Relaxed surfaces of Sc6IrAg5 (Cmmm)

Miller indices refer to the conventional cell with roughly a = 4.8 Å, b = 14.4 Å, c = 6.8 Å. A slab's termination, or an adsorbate's site, needn't be the most stable one. Unless it was free, the lattice is the bulk crystal's, which may come from another functional.

A (100) slab with O added as an adsorbate (20 Ag, 4 Ir, 1 O and 24 Sc atoms), relaxed in r2SCAN with the first 24 atoms held:
49
Lattice="6.7713 0 0 0 14.351 0 0 0 22.0543" pbc="T T F"
Sc 1.614 0 6.191
Sc 5.157 0 6.191
Ag 0 2.526 6.184
Sc 1.602 5.061 6.187
Sc 5.17 5.061 6.187
Sc 1.602 9.29 6.187
Sc 5.17 9.29 6.187
Ag 0 11.825 6.184
Ag 3.386 2.495 6.28
Ag 3.386 11.856 6.28
Ag 3.386 7.176 6.592
Ir 0 7.176 6.712
Ir 0 0 8.3
Ag 3.386 0 8.386
Sc 1.643 2.338 8.499
Sc 5.128 2.338 8.499
Ag 3.386 4.803 8.541
Ag 3.386 9.549 8.541
Sc 1.643 12.013 8.499
Sc 5.128 12.013 8.499
Ag 0 4.677 8.603
Ag 0 9.674 8.603
Sc 1.591 7.176 8.812
Sc 5.181 7.176 8.812
Sc 1.597 0 10.729
Sc 5.174 0 10.728
Ag 0 2.481 10.911
Ag 0 11.87 10.911
Ag 3.386 2.38 10.996
Ag 3.386 11.971 10.996
Sc 1.638 4.863 11.056
Sc 5.133 4.863 11.057
Sc 1.638 9.488 11.056
Sc 5.133 9.488 11.057
Ir 0 7.176 11.158
Ag 3.386 7.176 11.257
Ir 0 0 12.819
Ag 3.387 0 12.956
Sc 1.612 2.092 13.348
Sc 5.16 2.093 13.348
Ag 3.385 4.683 13.268
Ag 3.385 9.668 13.268
Sc 1.612 12.259 13.348
Sc 5.16 12.258 13.348
Ag 0.001 4.527 13.361
Ag 0.001 9.824 13.361
Sc 1.518 7.176 13.521
Sc 5.253 7.176 13.521
O 0 7.176 14.646

A (010) slab (10 Ag, 2 Ir and 12 Sc atoms), relaxed in r2SCAN:
24
Lattice="4.7695 0 0 0 6.7713 0 0 0 27.0646" pbc="T T F"
Ag 0 0 7.595
Sc 2.385 1.609 7.687
Sc 2.385 5.162 7.687
Ag 0 3.386 7.799
Ir 2.385 0 9.868
Ag 2.385 3.386 9.902
Sc 0 1.581 9.969
Sc 0 5.19 9.969
Sc 2.385 1.648 12.214
Sc 2.385 5.123 12.214
Ag 0 3.386 12.356
Ag 0 0 12.471
Ag 2.385 0 14.593
Ag 2.385 3.386 14.708
Sc 0 1.648 14.85
Sc 0 5.123 14.85
Sc 2.385 1.581 17.095
Sc 2.385 5.19 17.095
Ir 0 0 17.197
Ag 0 3.386 17.162
Ag 2.385 3.386 19.265
Sc 0 1.609 19.378
Sc 0 5.162 19.378
Ag 2.385 0 19.469

A (010) slab with O added as an adsorbate (20 Ag, 4 Ir, 1 O and 24 Sc atoms), relaxed in r2SCAN with the first 24 atoms held:
49
Lattice="4.7695 6.7713 0 -4.7695 6.7713 0 0 0 27.0646" pbc="T T F"
Ag 0 0 6.345
Ag 0 6.771 6.345
Sc -2.385 5.162 6.437
Sc 2.385 5.162 6.437
Sc -2.385 8.381 6.437
Sc 2.385 8.381 6.437
Ag 0 3.386 6.549
Ag 0 10.157 6.549
Ir -2.385 6.771 8.618
Ir 2.385 6.771 8.618
Sc 0 1.581 8.719
Ag -2.385 3.386 8.652
Ag 2.385 3.386 8.652
Sc 0 5.19 8.719
Sc 0 8.353 8.719
Sc 0 11.961 8.719
Sc -2.385 5.123 10.964
Sc 2.385 5.123 10.964
Sc -2.385 8.42 10.964
Sc 2.385 8.42 10.964
Ag 0 3.386 11.106
Ag 0 10.157 11.106
Ag 0 0 11.221
Ag 0 6.771 11.221
Ag -2.385 6.771 13.384
Ag 2.385 6.771 13.384
Ag -2.375 3.386 13.458
Ag 2.375 3.386 13.458
Sc 0 1.652 13.602
Sc 0 5.119 13.602
Sc 0 8.431 13.585
Sc 0 11.883 13.585
Ir 0 6.827 15.783
Ir 0 13.487 15.783
Sc -2.325 5.195 15.865
Sc 2.325 5.195 15.865
Sc -2.444 8.347 15.865
Sc 2.444 8.347 15.865
Ag 0 10.157 15.883
Ag 0 3.386 16.005
Sc 0 8.284 18.028
Ag -2.234 10.157 18.009
Ag 2.234 10.157 18.009
Sc 0 12.03 18.028
Ag -2.385 6.771 18.218
Ag 2.385 6.771 18.218
Sc 0 1.812 18.468
Sc 0 4.96 18.468
O 0 3.386 19.507

A (010) slab (20 Ag, 4 Ir and 24 Sc atoms), relaxed in r2SCAN with the first 24 atoms held:
48
Lattice="4.7695 6.7713 0 -4.7695 6.7713 0 0 0 27.0646" pbc="T T F"
Ag 0 0 6.345
Ag 0 6.771 6.345
Sc -2.385 5.162 6.437
Sc 2.385 5.162 6.437
Sc -2.385 8.381 6.437
Sc 2.385 8.381 6.437
Ag 0 3.386 6.549
Ag 0 10.157 6.549
Ir -2.385 6.771 8.618
Ir 2.385 6.771 8.618
Sc 0 1.581 8.719
Ag -2.385 3.386 8.652
Ag 2.385 3.386 8.652
Sc 0 5.19 8.719
Sc 0 8.353 8.719
Sc 0 11.961 8.719
Sc -2.385 5.123 10.964
Sc 2.385 5.123 10.964
Sc -2.385 8.42 10.964
Sc 2.385 8.42 10.964
Ag 0 3.386 11.106
Ag 0 10.157 11.106
Ag 0 0 11.221
Ag 0 6.771 11.221
Ag -2.385 6.771 13.346
Ag 2.385 6.771 13.346
Ag -2.384 3.386 13.46
Ag 2.384 3.386 13.46
Sc 0 1.646 13.599
Sc 0 5.126 13.599
Sc 0 8.418 13.6
Sc 0 11.896 13.6
Sc -2.388 5.19 15.845
Sc 2.388 5.19 15.845
Sc -2.382 8.353 15.845
Sc 2.382 8.353 15.845
Ir 0 0.005 15.947
Ag 0 3.386 15.91
Ir 0 6.766 15.947
Ag 0 10.157 15.91
Ag -2.385 3.386 18.015
Ag 2.385 3.386 18.015
Sc 0 1.61 18.131
Sc 0 5.161 18.131
Sc 0 8.381 18.126
Sc 0 11.933 18.126
Ag -2.385 6.771 18.214
Ag 2.385 6.771 18.214

A (010) slab with O2H added as an adsorbate (20 Ag, 1 H, 4 Ir, 2 O and 24 Sc atoms), relaxed in r2SCAN with the first 24 atoms held:
51
Lattice="4.7695 6.7713 0 -4.7695 6.7713 0 0 0 27.0646" pbc="T T F"
Ag 0 0 6.345
Ag 0 6.771 6.345
Sc -2.385 5.162 6.437
Sc 2.385 5.162 6.437
Sc -2.385 8.381 6.437
Sc 2.385 8.381 6.437
Ag 0 3.386 6.549
Ag 0 10.157 6.549
Ir -2.385 6.771 8.618
Ir 2.385 6.771 8.618
Sc 0 1.581 8.719
Ag -2.385 3.386 8.652
Ag 2.385 3.386 8.652
Sc 0 5.19 8.719
Sc 0 8.353 8.719
Sc 0 11.961 8.719
Sc -2.385 5.123 10.964
Sc 2.385 5.123 10.964
Sc -2.385 8.42 10.964
Sc 2.385 8.42 10.964
Ag 0 3.386 11.106
Ag 0 10.157 11.106
Ag 0 0 11.221
Ag 0 6.771 11.221
Ag -2.369 6.764 13.393
Ag 2.369 6.763 13.393
Ag -2.372 3.393 13.471
Ag 2.372 3.393 13.471
Sc -0.001 1.638 13.612
Sc 0 5.089 13.593
Sc 0 8.478 13.555
Sc 0 11.901 13.598
Ir -0.002 6.85 15.609
Ir -0.002 13.462 15.844
Sc -2.314 5.197 15.908
Sc 2.311 5.195 15.909
Sc -2.478 8.325 15.872
Sc 2.475 8.323 15.873
Ag -0.003 10.216 15.895
Ag -0.003 3.347 16.05
Sc -0.002 8.201 17.876
Ag -2.231 10.105 18.02
Ag 2.226 10.108 18.016
Sc -0.002 12.004 18.158
Ag -2.277 6.712 18.281
Ag 2.273 6.712 18.283
Sc -0.002 1.705 18.558
Sc -0.002 4.859 18.566
O 0.002 3.296 19.598
O -0.003 13.448 19.638
H 0.01 13.368 20.596

A (132) slab (20 Ag, 4 Ir and 24 Sc atoms), relaxed in r2SCAN:
48
Lattice="10.1327 0 0 3.3976 9.5646 0 0 0 22.2571" pbc="T T F"
Sc 10.222 1.442 7.444
Sc 3.281 1.465 7.447
Sc 6.768 1.138 7.454
Sc 3.27 5.705 7.46
Sc 10.151 5.799 7.649
Ag 8.341 8.476 7.593
Ag 8.317 3.544 7.677
Ag 5.223 3.584 7.749
Sc 6.857 6.02 7.669
Ag 11.96 8.342 7.711
Ag 5.043 8.414 7.695
Ir 1.671 3.616 7.949
Ag 5.048 1.197 9.744
Ag 1.698 1.148 9.822
Ag 8.448 1.179 9.751
Ag 4.962 5.963 9.766
Sc 10.032 8.242 9.849
Ir 8.406 5.962 9.883
Sc 3.333 3.584 9.992
Sc 10.119 3.632 9.96
Sc 6.814 3.684 10.03
Ag 11.95 6.076 9.955
Sc 6.779 8.298 10.012
Sc 3.467 8.399 10.04
Sc 3.319 1.11 12.227
Sc 10.063 5.96 12.217
Sc 6.751 6.06 12.245
Sc 6.8 1.21 12.265
Sc 10.146 1.162 12.298
Ag 11.713 8.283 12.302
Ag 8.435 3.645 12.435
Sc 3.498 6.117 12.408
Ir 5.125 8.397 12.374
Ag 1.685 3.615 12.506
Ag 5.085 3.596 12.513
Ag 8.568 8.396 12.491
Ir 8.462 1.178 14.308
Ag 4.91 1.21 14.508
Ag 11.703 6.017 14.547
Ag 1.816 1.25 14.58
Ag 8.487 5.944 14.562
Sc 6.673 8.339 14.588
Sc 3.38 8.56 14.608
Ag 5.189 5.882 14.664
Sc 6.852 3.329 14.81
Sc 10.043 3.352 14.813
Sc 3.365 3.656 14.803
Sc 10.26 8.654 14.797

A (132) slab with O added as an adsorbate (20 Ag, 4 Ir, 1 O and 24 Sc atoms), relaxed in r2SCAN with the first 24 atoms held:
49
Lattice="10.1327 0 0 3.3976 9.5646 0 0 0 22.2571" pbc="T T F"
Sc 6.768 1.138 6.204
Sc 10.222 1.442 6.194
Sc 3.281 1.465 6.197
Sc 3.27 5.705 6.21
Ag 8.341 8.476 6.343
Ag 8.317 3.544 6.427
Sc 10.151 5.799 6.399
Sc 6.857 6.02 6.419
Ag 5.043 8.414 6.445
Ag 5.223 3.584 6.499
Ag 11.96 8.342 6.461
Ir 1.671 3.616 6.699
Ag 5.048 1.197 8.494
Ag 8.448 1.179 8.501
Ag 4.962 5.963 8.516
Ag 1.698 1.148 8.572
Ir 8.406 5.962 8.633
Sc 10.032 8.242 8.599
Sc 3.333 3.584 8.742
Sc 10.119 3.632 8.71
Ag 11.95 6.076 8.705
Sc 6.814 3.684 8.78
Sc 6.779 8.298 8.762
Sc 3.467 8.399 8.79
Sc 10.05 5.98 10.938
Sc 3.312 1.116 10.96
Sc 6.803 1.243 11.021
Sc 10.157 1.204 11.045
Sc 6.746 6.054 10.981
Ag 11.713 8.34 11.007
Ir 5.111 8.376 11.076
Ag 8.456 3.649 11.203
Sc 3.488 6.11 11.159
Ag 8.581 8.429 11.232
Ag 1.704 3.643 11.276
Ag 5.041 3.605 11.294
Ir 8.503 1.186 13.054
Ag 11.649 6.199 13.244
Ag 1.817 1.169 13.295
Ag 4.817 1.26 13.265
Ag 8.477 5.953 13.283
Sc 6.662 8.304 13.288
Sc 3.372 8.55 13.324
Ag 5.189 5.852 13.401
Sc 6.863 3.302 13.553
Sc 10.239 8.785 13.552
Sc 10.158 3.459 13.722
Sc 3.201 3.706 13.8
O 1.6 3.636 14.783

A (132) slab with O added as an adsorbate (20 Ag, 4 Ir, 1 O and 24 Sc atoms), relaxed in r2SCAN with the first 24 atoms held:
49
Lattice="10.1327 0 0 3.3976 9.5646 0 0 0 22.2571" pbc="T T F"
Sc 6.768 1.138 6.204
Sc 10.222 1.442 6.194
Sc 3.281 1.465 6.197
Sc 3.27 5.705 6.21
Ag 8.341 8.476 6.343
Ag 8.317 3.544 6.427
Sc 10.151 5.799 6.399
Sc 6.857 6.02 6.419
Ag 5.043 8.414 6.445
Ag 5.223 3.584 6.499
Ag 11.96 8.342 6.461
Ir 1.671 3.616 6.699
Ag 5.048 1.197 8.494
Ag 8.448 1.179 8.501
Ag 4.962 5.963 8.516
Ag 1.698 1.148 8.572
Ir 8.406 5.962 8.633
Sc 10.032 8.242 8.599
Sc 3.333 3.584 8.742
Sc 10.119 3.632 8.71
Ag 11.95 6.076 8.705
Sc 6.814 3.684 8.78
Sc 6.779 8.298 8.762
Sc 3.467 8.399 8.79
Sc 3.306 1.14 10.994
Sc 10.072 5.982 10.958
Sc 6.734 6.077 10.991
Sc 6.816 1.228 11.066
Sc 10.122 1.156 11.083
Sc 3.487 6.115 11.137
Ag 11.698 8.335 11.071
Ir 5.12 8.404 11.112
Ag 1.654 3.618 11.249
Ag 8.446 3.681 11.164
Ag 8.542 8.432 11.189
Ag 5.087 3.613 11.257
Ir 8.457 1.007 13.113
Ag 1.772 1.299 13.333
Ag 4.942 1.257 13.256
Ag 11.726 6.022 13.287
Ag 8.474 6.076 13.257
Sc 6.662 8.395 13.329
Sc 3.372 8.519 13.336
Ag 5.168 5.937 13.398
Sc 10.235 8.591 13.521
Sc 6.851 3.488 13.611
Sc 10.044 3.503 13.626
Sc 3.364 3.679 13.55
O 8.451 2.74 14.421

A (132) slab with O2H added as an adsorbate (20 Ag, 1 H, 4 Ir, 2 O and 24 Sc atoms), relaxed in r2SCAN with the first 24 atoms held:
51
Lattice="10.1327 0 0 3.3976 9.5646 0 0 0 22.2571" pbc="T T F"
Sc 6.768 1.138 6.204
Sc 10.222 1.442 6.194
Sc 3.281 1.465 6.197
Sc 3.27 5.705 6.21
Ag 8.341 8.476 6.343
Ag 8.317 3.544 6.427
Sc 10.151 5.799 6.399
Sc 6.857 6.02 6.419
Ag 5.043 8.414 6.445
Ag 5.223 3.584 6.499
Ag 11.96 8.342 6.461
Ir 1.671 3.616 6.699
Ag 5.048 1.197 8.494
Ag 8.448 1.179 8.501
Ag 4.962 5.963 8.516
Ag 1.698 1.148 8.572
Ir 8.406 5.962 8.633
Sc 10.032 8.242 8.599
Sc 3.333 3.584 8.742
Sc 10.119 3.632 8.71
Ag 11.95 6.076 8.705
Sc 6.814 3.684 8.78
Sc 6.779 8.298 8.762
Sc 3.467 8.399 8.79
Sc 10.045 5.989 10.949
Sc 3.296 1.058 10.96
Sc 6.814 1.178 11.022
Sc 6.766 6.126 10.979
Ir 5.094 8.391 10.986
Sc 10.156 1.115 11.064
Ag 8.443 3.622 11.134
Sc 3.515 6.155 11.147
Ag 11.731 8.301 11.106
Ag 1.671 3.643 11.187
Ag 5.106 3.633 11.17
Ag 8.503 8.412 11.357
Ir 8.462 1.203 13.066
Ag 4.875 1.354 13.173
Ag 8.443 5.845 13.263
Ag 11.671 6.059 13.258
Ag 1.918 1.363 13.36
Ag 5.363 5.827 13.359
Sc 6.878 3.312 13.534
Sc 10.042 3.348 13.513
Sc 3.365 3.786 13.484
Sc 3.562 8.523 13.488
Sc 10.188 8.659 13.659
Sc 6.795 8.384 13.805
O 5.094 8.626 14.618
O 8.576 8.538 14.97
H 8.545 8.943 15.842

A (010) slab with H2O added as an adsorbate (20 Ag, 2 H, 4 Ir, 1 O and 24 Sc atoms), relaxed in r2SCAN with the first 24 atoms held:
51
Lattice="4.7695 6.7713 0 -4.7695 6.7713 0 0 0 27.0646" pbc="T T F"
Ag 0 0 6.345
Ag 0 6.771 6.345
Sc -2.385 5.162 6.437
Sc 2.385 5.162 6.437
Sc -2.385 8.381 6.437
Sc 2.385 8.381 6.437
Ag 0 3.386 6.549
Ag 0 10.157 6.549
Ir -2.385 6.771 8.618
Ir 2.385 6.771 8.618
Sc 0 1.581 8.719
Ag -2.385 3.386 8.652
Ag 2.385 3.386 8.652
Sc 0 5.19 8.719
Sc 0 8.353 8.719
Sc 0 11.961 8.719
Sc -2.385 5.123 10.964
Sc 2.385 5.123 10.964
Sc -2.385 8.42 10.964
Sc 2.385 8.42 10.964
Ag 0 3.386 11.106
Ag 0 10.157 11.106
Ag 0 0 11.221
Ag 0 6.771 11.221
Ag -2.385 6.771 13.337
Ag 2.385 6.771 13.337
Ag -2.38 10.157 13.466
Ag 2.38 10.157 13.466
Sc 0 1.646 13.595
Sc 0 5.125 13.595
Sc 0 8.413 13.605
Sc 0 11.901 13.605
Sc -2.378 5.198 15.844
Sc 2.378 5.198 15.844
Sc -2.391 8.345 15.844
Sc 2.391 8.345 15.844
Ag 0 3.386 15.911
Ag 0 10.157 15.904
Ir 0 0.025 15.955
Ir 0 6.747 15.955
Ag -2.281 10.157 17.974
Ag 2.281 10.157 17.974
Sc 0 8.349 18.135
Sc 0 11.965 18.135
Sc 0 1.675 18.177
Sc 0 5.097 18.177
Ag -2.385 6.771 18.235
Ag 2.385 6.771 18.235
O 0 3.386 19.908
H -0.796 3.386 20.466
H 0.796 3.386 20.466

A (010) slab with H2O added as an adsorbate (20 Ag, 2 H, 4 Ir, 1 O and 24 Sc atoms), relaxed in r2SCAN with the first 24 atoms held:
51
Lattice="4.7695 6.7713 0 -4.7695 6.7713 0 0 0 27.0646" pbc="T T F"
Ag 0 0 6.345
Ag 0 6.771 6.345
Sc -2.385 5.162 6.437
Sc 2.385 5.162 6.437
Sc -2.385 8.381 6.437
Sc 2.385 8.381 6.437
Ag 0 3.386 6.549
Ag 0 10.157 6.549
Ir -2.385 6.771 8.618
Ir 2.385 6.771 8.618
Sc 0 1.581 8.719
Ag -2.385 3.386 8.652
Ag 2.385 3.386 8.652
Sc 0 5.19 8.719
Sc 0 8.353 8.719
Sc 0 11.961 8.719
Sc -2.385 5.123 10.964
Sc 2.385 5.123 10.964
Sc -2.385 8.42 10.964
Sc 2.385 8.42 10.964
Ag 0 3.386 11.106
Ag 0 10.157 11.106
Ag 0 0 11.221
Ag 0 6.771 11.221
Ag -2.39 6.765 13.341
Ag 2.39 6.765 13.341
Ag -2.38 10.162 13.46
Ag 2.38 10.162 13.46
Sc 0 1.657 13.6
Sc 0 5.126 13.601
Sc 0 8.414 13.599
Sc 0 11.901 13.595
Sc -2.386 8.345 15.829
Sc 2.386 8.345 15.829
Ag 0 3.405 15.937
Sc -2.376 5.186 15.856
Sc 2.376 5.186 15.856
Ir 0 6.75 15.93
Ag 0 10.178 15.895
Ir 0 13.541 15.946
Ag -2.373 10.131 18.005
Ag 2.373 10.131 18.005
Sc 0 1.585 18.127
Sc 0 8.366 18.078
Sc 0 11.924 18.136
Sc 0 5.117 18.249
Ag -2.385 6.774 18.223
Ag 2.385 6.774 18.223
O 0 5.106 20.473
H -0.783 5.616 20.74
H 0.783 5.616 20.74

A (010) slab with NH3 added as an adsorbate (20 Ag, 3 H, 4 Ir, 1 N and 24 Sc atoms), relaxed in r2SCAN with the first 24 atoms held:
52
Lattice="4.7695 6.7713 0 -4.7695 6.7713 0 0 0 27.0646" pbc="T T F"
Ag 0 0 6.345
Ag 0 6.771 6.345
Sc -2.385 5.162 6.437
Sc 2.385 5.162 6.437
Sc -2.385 8.381 6.437
Sc 2.385 8.381 6.437
Ag 0 3.386 6.549
Ag 0 10.157 6.549
Ir -2.385 6.771 8.618
Ir 2.385 6.771 8.618
Sc 0 1.581 8.719
Ag -2.385 3.386 8.652
Ag 2.385 3.386 8.652
Sc 0 5.19 8.719
Sc 0 8.353 8.719
Sc 0 11.961 8.719
Sc -2.385 5.123 10.964
Sc 2.385 5.123 10.964
Sc -2.385 8.42 10.964
Sc 2.385 8.42 10.964
Ag 0 3.386 11.106
Ag 0 10.157 11.106
Ag 0 0 11.221
Ag 0 6.771 11.221
Ag -2.403 6.763 13.344
Ag 2.391 6.762 13.344
Ag 2.383 3.392 13.46
Ag 2.374 10.163 13.461
Sc -0.006 1.664 13.606
Sc -0.006 5.131 13.599
Sc -0.006 8.412 13.595
Sc -0.006 11.899 13.594
Sc -2.387 8.343 15.823
Sc 2.371 8.341 15.824
Ag -0.009 3.437 15.945
Sc -2.378 5.182 15.865
Sc 2.361 5.182 15.866
Ir -0.008 6.755 15.924
Ag -0.008 10.175 15.891
Ir -0.008 13.527 15.924
Ag -2.388 10.12 18.015
Ag 2.367 10.118 18.014
Sc -0.008 1.574 18.082
Sc -0.01 8.371 18.081
Sc -0.009 11.916 18.128
Ag -2.389 6.774 18.221
Ag 2.369 6.774 18.224
Sc -0.01 5.12 18.304
N -0.027 4.868 20.599
H -0.734 4.199 20.89
H 0.88 4.559 20.938
H -0.245 5.756 21.043

A (010) slab with NH3 added as an adsorbate (20 Ag, 3 H, 4 Ir, 1 N and 24 Sc atoms), relaxed in r2SCAN with the first 24 atoms held:
52
Lattice="4.7695 6.7713 0 -4.7695 6.7713 0 0 0 27.0646" pbc="T T F"
Ag 0 0 6.345
Ag 0 6.771 6.345
Sc -2.385 5.162 6.437
Sc 2.385 5.162 6.437
Sc -2.385 8.381 6.437
Sc 2.385 8.381 6.437
Ag 0 3.386 6.549
Ag 0 10.157 6.549
Ir -2.385 6.771 8.618
Ir 2.385 6.771 8.618
Sc 0 1.581 8.719
Ag -2.385 3.386 8.652
Ag 2.385 3.386 8.652
Sc 0 5.19 8.719
Sc 0 8.353 8.719
Sc 0 11.961 8.719
Sc -2.385 5.123 10.964
Sc 2.385 5.123 10.964
Sc -2.385 8.42 10.964
Sc 2.385 8.42 10.964
Ag 0 3.386 11.106
Ag 0 10.157 11.106
Ag 0 0 11.221
Ag 0 6.771 11.221
Ag -2.388 6.77 13.338
Ag 2.382 6.773 13.338
Ag 2.381 3.386 13.471
Ag 2.38 10.157 13.469
Sc -0.003 1.643 13.59
Sc -0.003 5.129 13.59
Sc -0.003 8.417 13.607
Sc -0.003 11.897 13.607
Sc 2.378 5.202 15.846
Sc -2.392 8.341 15.846
Ag 0.003 3.386 15.875
Sc -2.387 5.198 15.85
Sc 2.383 8.345 15.85
Ag -0.003 10.157 15.911
Ir -0.005 0.032 15.959
Ir -0.005 6.739 15.959
Ag -2.286 10.157 17.964
Ag 2.282 10.157 17.985
Sc -0.004 8.331 18.138
Sc -0.004 11.983 18.138
Sc -0.01 1.7 18.153
Sc -0.01 5.072 18.153
Ag -2.394 6.777 18.254
Ag 2.375 6.765 18.254
N 0.126 3.386 20.215
H 0.66 2.587 20.567
H 0.66 4.184 20.567
H -0.776 3.386 20.687

A (132) slab with H2O added as an adsorbate (20 Ag, 2 H, 4 Ir, 1 O and 24 Sc atoms), relaxed in r2SCAN with the first 24 atoms held:
51
Lattice="10.1327 0 0 3.3976 9.5646 0 0 0 22.2571" pbc="T T F"
Sc 6.768 1.138 6.204
Sc 10.222 1.442 6.194
Sc 3.281 1.465 6.197
Sc 3.27 5.705 6.21
Ag 8.341 8.476 6.343
Ag 8.317 3.544 6.427
Sc 10.151 5.799 6.399
Sc 6.857 6.02 6.419
Ag 5.043 8.414 6.445
Ag 5.223 3.584 6.499
Ag 11.96 8.342 6.461
Ir 1.671 3.616 6.699
Ag 5.048 1.197 8.494
Ag 8.448 1.179 8.501
Ag 4.962 5.963 8.516
Ag 1.698 1.148 8.572
Ir 8.406 5.962 8.633
Sc 10.032 8.242 8.599
Sc 3.333 3.584 8.742
Sc 10.119 3.632 8.71
Ag 11.95 6.076 8.705
Sc 6.814 3.684 8.78
Sc 6.779 8.298 8.762
Sc 3.467 8.399 8.79
Sc 3.325 1.115 10.972
Sc 6.806 1.215 11.028
Sc 10.151 1.179 11.045
Sc 10.059 5.964 10.975
Sc 6.753 6.072 10.977
Ag 11.719 8.288 11.073
Ir 5.109 8.411 11.102
Ag 8.425 3.66 11.19
Sc 3.507 6.123 11.165
Ag 1.693 3.624 11.259
Ag 5.095 3.606 11.271
Ag 8.601 8.405 11.266
Ir 8.482 1.197 13.059
Ag 4.899 1.223 13.262
Ag 1.821 1.267 13.337
Ag 8.439 5.912 13.317
Ag 11.715 6.031 13.287
Sc 6.656 8.342 13.3
Ag 5.21 5.88 13.428
Sc 3.398 8.576 13.36
Sc 6.858 3.335 13.574
Sc 10.044 3.376 13.568
Sc 3.369 3.669 13.561
Sc 10.275 8.684 13.637
H 9.425 7.306 15.714
O 9.819 8.2 15.746
H 9.173 8.783 16.17

A (132) slab with H2O added as an adsorbate (20 Ag, 2 H, 4 Ir, 1 O and 24 Sc atoms), relaxed in r2SCAN with the first 24 atoms held:
51
Lattice="10.1327 0 0 3.3976 9.5646 0 0 0 22.2571" pbc="T T F"
Sc 6.768 1.138 6.204
Sc 10.222 1.442 6.194
Sc 3.281 1.465 6.197
Sc 3.27 5.705 6.21
Ag 8.341 8.476 6.343
Ag 8.317 3.544 6.427
Sc 10.151 5.799 6.399
Sc 6.857 6.02 6.419
Ag 5.043 8.414 6.445
Ag 5.223 3.584 6.499
Ag 11.96 8.342 6.461
Ir 1.671 3.616 6.699
Ag 5.048 1.197 8.494
Ag 8.448 1.179 8.501
Ag 4.962 5.963 8.516
Ag 1.698 1.148 8.572
Ir 8.406 5.962 8.633
Sc 10.032 8.242 8.599
Sc 3.333 3.584 8.742
Sc 10.119 3.632 8.71
Ag 11.95 6.076 8.705
Sc 6.814 3.684 8.78
Sc 6.779 8.298 8.762
Sc 3.467 8.399 8.79
Sc 3.33 1.117 10.966
Sc 6.802 1.204 11.032
Sc 10.149 1.181 11.041
Sc 10.053 5.974 10.976
Sc 6.759 6.086 10.964
Ag 11.712 8.287 11.059
Ir 5.128 8.418 11.149
Ag 1.705 3.66 11.244
Ag 8.402 3.657 11.208
Sc 3.53 6.139 11.185
Ag 5.106 3.59 11.268
Ag 8.542 8.411 11.279
Ir 8.503 1.18 13.077
Ag 4.847 1.201 13.292
Ag 1.808 1.363 13.269
Ag 8.436 5.965 13.321
Ag 11.698 6.065 13.302
Ag 5.349 5.711 13.39
Sc 6.628 8.348 13.386
Sc 3.378 8.572 13.372
Sc 6.857 3.244 13.615
Sc 10.04 3.424 13.555
Sc 3.374 3.706 13.575
Sc 10.251 8.692 13.569
O 4.94 8.288 15.109
H 4.927 7.364 15.446
H 4.979 8.927 15.838

A (132) slab with NH3 added as an adsorbate (20 Ag, 3 H, 4 Ir, 1 N and 24 Sc atoms), relaxed in r2SCAN with the first 24 atoms held:
52
Lattice="10.1327 0 0 3.3976 9.5646 0 0 0 22.2571" pbc="T T F"
Sc 6.768 1.138 6.204
Sc 10.222 1.442 6.194
Sc 3.281 1.465 6.197
Sc 3.27 5.705 6.21
Ag 8.341 8.476 6.343
Ag 8.317 3.544 6.427
Sc 10.151 5.799 6.399
Sc 6.857 6.02 6.419
Ag 5.043 8.414 6.445
Ag 5.223 3.584 6.499
Ag 11.96 8.342 6.461
Ir 1.671 3.616 6.699
Ag 5.048 1.197 8.494
Ag 8.448 1.179 8.501
Ag 4.962 5.963 8.516
Ag 1.698 1.148 8.572
Ir 8.406 5.962 8.633
Sc 10.032 8.242 8.599
Sc 3.333 3.584 8.742
Sc 10.119 3.632 8.71
Ag 11.95 6.076 8.705
Sc 6.814 3.684 8.78
Sc 6.779 8.298 8.762
Sc 3.467 8.399 8.79
Sc 3.322 1.117 10.974
Sc 6.806 1.215 11.032
Sc 10.15 1.182 11.045
Sc 10.066 5.964 10.973
Sc 6.754 6.072 10.984
Ag 11.713 8.293 11.073
Ir 5.115 8.411 11.104
Ag 8.432 3.658 11.182
Sc 3.505 6.125 11.16
Ag 1.695 3.627 11.258
Ag 5.09 3.611 11.265
Ag 8.593 8.406 11.265
Ir 8.483 1.202 13.067
Ag 4.901 1.229 13.258
Ag 1.821 1.272 13.344
Ag 8.456 5.941 13.31
Ag 11.724 6.039 13.295
Sc 6.657 8.35 13.313
Sc 3.4 8.578 13.343
Ag 5.2 5.892 13.428
Sc 6.858 3.346 13.557
Sc 10.049 3.376 13.564
Sc 3.368 3.676 13.561
Sc 10.272 8.685 13.657
N 10.087 8.517 15.937
H 9.85 7.568 16.216
H 9.36 9.142 16.275
H 10.955 8.778 16.395

A (100) slab (25 Ag, 5 Ir and 30 Sc atoms), relaxed in r2SCAN:
60
Lattice="6.7713 0 0 0 14.351 0 0 0 24.439" pbc="T T F"
Sc 1.6 5.033 7.373
Sc 5.171 5.033 7.373
Sc 1.6 9.318 7.373
Sc 5.171 9.318 7.373
Ag 0 2.509 7.494
Ag 0 11.842 7.494
Sc 1.629 0 7.587
Sc 5.143 0 7.587
Ag 3.386 2.488 7.588
Ag 3.386 11.864 7.588
Ag 3.386 7.176 7.724
Ir 0 7.176 7.827
Ir 0 0 9.727
Ag 3.386 4.797 9.725
Ag 3.386 9.554 9.725
Sc 1.64 2.319 9.816
Sc 5.131 2.319 9.816
Ag 0 4.7 9.787
Ag 0 9.651 9.787
Sc 1.64 12.032 9.816
Sc 5.131 12.032 9.816
Ag 3.386 0 9.914
Sc 1.588 7.176 9.934
Sc 5.183 7.176 9.934
Sc 1.566 0 12.22
Sc 5.205 0 12.22
Ag 3.386 2.323 12.22
Ag 0 2.493 12.22
Sc 1.66 4.844 12.22
Sc 5.111 4.844 12.22
Ir 0 7.176 12.22
Ag 3.386 7.176 12.22
Sc 1.66 9.507 12.22
Sc 5.111 9.507 12.22
Ag 0 11.858 12.22
Ag 3.386 12.028 12.22
Ag 3.386 0 14.525
Sc 1.588 7.176 14.505
Sc 5.183 7.176 14.505
Sc 1.64 2.319 14.623
Sc 5.131 2.319 14.623
Sc 1.64 12.032 14.623
Sc 5.131 12.032 14.623
Ir 0 0 14.712
Ag 0 4.7 14.652
Ag 3.386 4.797 14.714
Ag 3.386 9.554 14.714
Ag 0 9.651 14.652
Ir 0 7.176 16.612
Ag 3.386 7.176 16.715
Sc 1.629 0 16.852
Sc 5.143 0 16.852
Ag 0 2.509 16.945
Ag 3.386 2.488 16.851
Ag 0 11.842 16.945
Ag 3.386 11.864 16.851
Sc 1.6 5.033 17.066
Sc 5.171 5.033 17.066
Sc 1.6 9.318 17.066
Sc 5.171 9.318 17.066
